Relaxed surfaces of CdMgHg2Te4 (I-4)

Miller indices refer to the conventional cell with roughly a = 6.5 Å, c = 13.1 Å. A slab's termination, or an adsorbate's site, needn't be the most stable one. Unless it was free, the lattice is the bulk crystal's, which may come from another functional.

A (001) slab (2 Cd, 4 Hg, 2 Mg and 8 Te atoms), relaxed in r2SCAN with the first 6 atoms held:
16
Lattice="6.5339 0 0 0 6.5339 0 0 0 27.4885" pbc="T T F"
Te 4.918 1.659 12.09
Te 1.616 4.875 12.09
Hg 0 0 13.744
Cd 3.267 3.267 13.744
Te 1.659 1.616 15.399
Te 4.875 4.918 15.399
Cd 0 0 8.708
Te 1.832 1.891 8.781
Te 4.702 4.643 8.781
Hg 3.267 0 10.44
Mg 0 3.267 10.456
Mg 3.267 0 17.04
Hg 0 3.267 17.038
Te 5.104 1.387 18.718
Te 1.43 5.146 18.718
Hg 3.267 3.267 18.871

A (100) slab (4 Cd, 8 Hg, 4 Mg and 16 Te atoms), relaxed in r2SCAN with the first 12 atoms held:
32
Lattice="6.5339 0 0 0 13.1085 0 0 0 27.413" pbc="T T F"
Hg 3.267 0 12.073
Hg 0 3.277 12.073
Cd 3.267 6.554 12.073
Mg 0 9.831 12.073
Te 4.883 1.654 13.732
Te 1.659 4.9 13.724
Te 4.918 8.209 13.681
Te 1.608 11.454 13.689
Cd 0 0 15.34
Mg 3.267 3.277 15.34
Hg 0 6.554 15.34
Hg 3.267 9.831 15.34
Te 5.502 2.293 7.223
Te 0.896 4.332 7.208
Hg 4.722 8.188 8.179
Mg 3.202 3.337 8.64
Hg 0.288 6.221 9.313
Cd 6.103 0.483 9.373
Te 1.795 1.734 10.444
Te 1.732 8.264 10.377
Te 4.815 11.402 10.353
Te 4.709 4.795 10.483
Te 5.092 11.349 16.93
Te 1.535 1.71 17.036
Te 1.472 8.289 16.969
Te 4.986 4.848 17.06
Cd 3.697 7.037 18.04
Hg 2.979 12.776 18.1
Mg 0.065 9.891 18.773
Hg 5.079 1.634 19.234
Te 4.299 8.847 20.19
Te 2.371 10.886 20.205

A (001) slab (2 Cd, 4 Hg, 2 Mg and 8 Te atoms), relaxed in r2SCAN with the first 8 atoms held:
16
Lattice="6.5339 0 0 0 6.5339 0 0 0 25.8342" pbc="T T F"
Te 4.883 1.608 10.436
Te 1.651 4.926 10.436
Cd 0 0 12.09
Hg 3.267 3.267 12.09
Te 1.608 1.651 13.744
Te 4.926 4.883 13.744
Hg 3.267 0 15.367
Mg 0 3.267 15.367
Te 0.996 0.991 7.171
Te 5.538 5.543 7.171
Mg 3.267 0 8.781
Hg 0 3.267 8.758
Te 5.153 1.432 17.044
Te 1.381 5.102 17.044
Cd 3.267 3.267 17.182
Hg 0 0 20.463

A (110) slab (3 Cd, 6 Hg, 3 Mg and 12 Te atoms), relaxed in r2SCAN with the first 8 atoms held:
24
Lattice="8.019 0 0 -2.6951 7.5525 0 0 0 25.9669" pbc="T T F"
Hg 4.009 0 11.816
Te 4.032 2.848 11.822
Mg -1.348 3.776 11.816
Te -1.361 6.574 11.81
Hg 0 0 14.126
Te -0.018 2.846 14.096
Cd 2.662 3.776 14.126
Te 2.637 6.613 14.157
Te 3.928 2.869 6.968
Te -1.426 6.716 7.005
Mg 3.658 0.256 7.805
Hg 6.309 4.069 7.785
Hg 2.762 3.681 9.379
Cd -2.64 7.52 9.418
Te 2.695 6.567 9.523
Te 0.024 2.816 9.584
Te 4.047 2.782 16.39
Te -1.277 6.568 16.394
Mg 1.356 7.53 16.512
Hg -1.245 3.687 16.556
Cd 7.66 0.25 18.124
Hg 2.295 4.066 18.139
Te 2.537 6.717 18.898
Te -0.084 2.886 18.975

A (102) slab (5 Cd, 10 Hg, 5 Mg and 20 Te atoms), relaxed in r2SCAN with the first 8 atoms held:
40
Lattice="6.5339 0 0 0 18.5095 0 0 0 23.6875" pbc="T T F"
Hg 0 0.014 11.841
Te 4.875 2.329 11.817
Hg 0 4.642 11.841
Te 4.918 6.985 11.834
Mg 0 9.269 11.841
Te 4.926 11.559 11.842
Cd 0 13.896 11.841
Te 4.883 16.203 11.87
Te 4.768 6.947 7.015
Te 4.8 11.593 6.985
Te 4.811 16.175 6.984
Te 4.733 2.295 7.065
Hg 6.039 4.621 7.827
Hg 6.081 9.252 7.807
Mg 6.092 13.884 7.788
Cd 6.08 18.505 7.819
Cd 3.315 6.962 9.438
Hg 3.384 11.594 9.401
Hg 3.392 16.189 9.401
Mg 3.306 2.315 9.452
Te 1.662 13.894 9.54
Te 1.709 0.011 9.556
Te 1.702 4.617 9.553
Te 1.673 9.283 9.6
Te 1.698 0.007 14.132
Te 1.677 4.661 14.144
Te 1.665 9.27 14.091
Te 1.704 13.906 14.113
Cd 3.329 2.341 14.242
Mg 3.297 16.213 14.228
Hg 3.39 6.974 14.281
Hg 3.378 11.57 14.284
Hg 6.036 0.034 15.86
Mg 6.087 4.665 15.869
Cd 6.096 9.271 15.899
Hg 6.069 13.922 15.859
Te 4.785 2.382 16.65
Te 4.73 16.225 16.621
Te 4.8 6.946 16.704
Te 4.795 11.592 16.703
